Sr6Bi3I2Br (C2/m)

This crystal was derived from Sr2BiI (R-3m; itself a constructed crystal) by replacing 33.3% of the I by Br in an ordered pattern.

Method
We optimised the atoms and lattice with plane-wave HSE06 in our DFT code, keeping the symmetry. For comparison we relaxed it with r2SCAN (our DFT code).

Computing times, on virtual CPUs of a shared AMD EPYC server
Method | k-points | One run
HSE06 (our DFT code) | 3×4×4 | 2.1 min on 4 CPUs
r2SCAN (our DFT code) | 3×4×4 | 2.1 min on 1 CPU
r2SCAN+D3(BJ)-ATM (our DFT code) | 3×4×4 | 58 s on 1 CPU
HISS (our DFT code) | 2×2×2 | 2 min on 1 CPU
One run is the wall time to compute the 12-atom cell from scratch, at fixed geometry with those k-points, plus any analysis of its bands, orbitals and charges, which differs between methods. Semilocal runs correct the energies, forces and stresses of HISS (our DFT code) for a coarse k-mesh, and a single run's time leaves them out.

Spin-orbit coupling is left out of the properties listed below, though the crystal holds Bi and I. The formation energy's elemental references include the Br2 molecule and the I2 molecule.

Structure
The crystal is monoclinic (C2/m). Its primitive cell in POSCAR format:
Sr6Bi3I2Br
1.0
0 -2.8332 7.7814
7.3557 -4.2481 0.0006
7.3557 4.2481 -0.0006
Sr Br I Bi
6 1 2 3
Direct
0.7836 0.4007 0.9327
0.7827 0.7441 0.2608
0.7827 0.0725 0.5893
0.2173 0.2608 0.7441
0.2173 0.5893 0.0725
0.2164 0.9327 0.4007
0.5 0.1667 0.1667
0.5 0.5002 0.5002
0.5 0.8331 0.8331
0 0.9983 0.9983
0 0.335 0.335
0 0.6667 0.6667

Properties
Band gap (eV): HSE06 gives 1.44, r2SCAN gives 1.30
Formation energy (eV/atom): HSE06 gives −1.461, r2SCAN gives −1.568
Volume per atom (Å³): HSE06 gives 40.52, r2SCAN gives 40.31

In HSE06 the gap is direct in this ordered cell. All-electron LDA in the program FLEUR disagrees on the band gap, giving 0.69 eV. PBEsol in our DFT code disagrees on the band gap, giving 0.79 eV. r2SCAN-L in the program VASP has no result, as it failed a test of convergence.

Stability
At 0 K, HSE06 finds no imaginary vibration at the zone centre. Its HSE06 energy of mixing from Sr2BiI and Sr2BiBr in the R-3m structure is +4 meV/atom.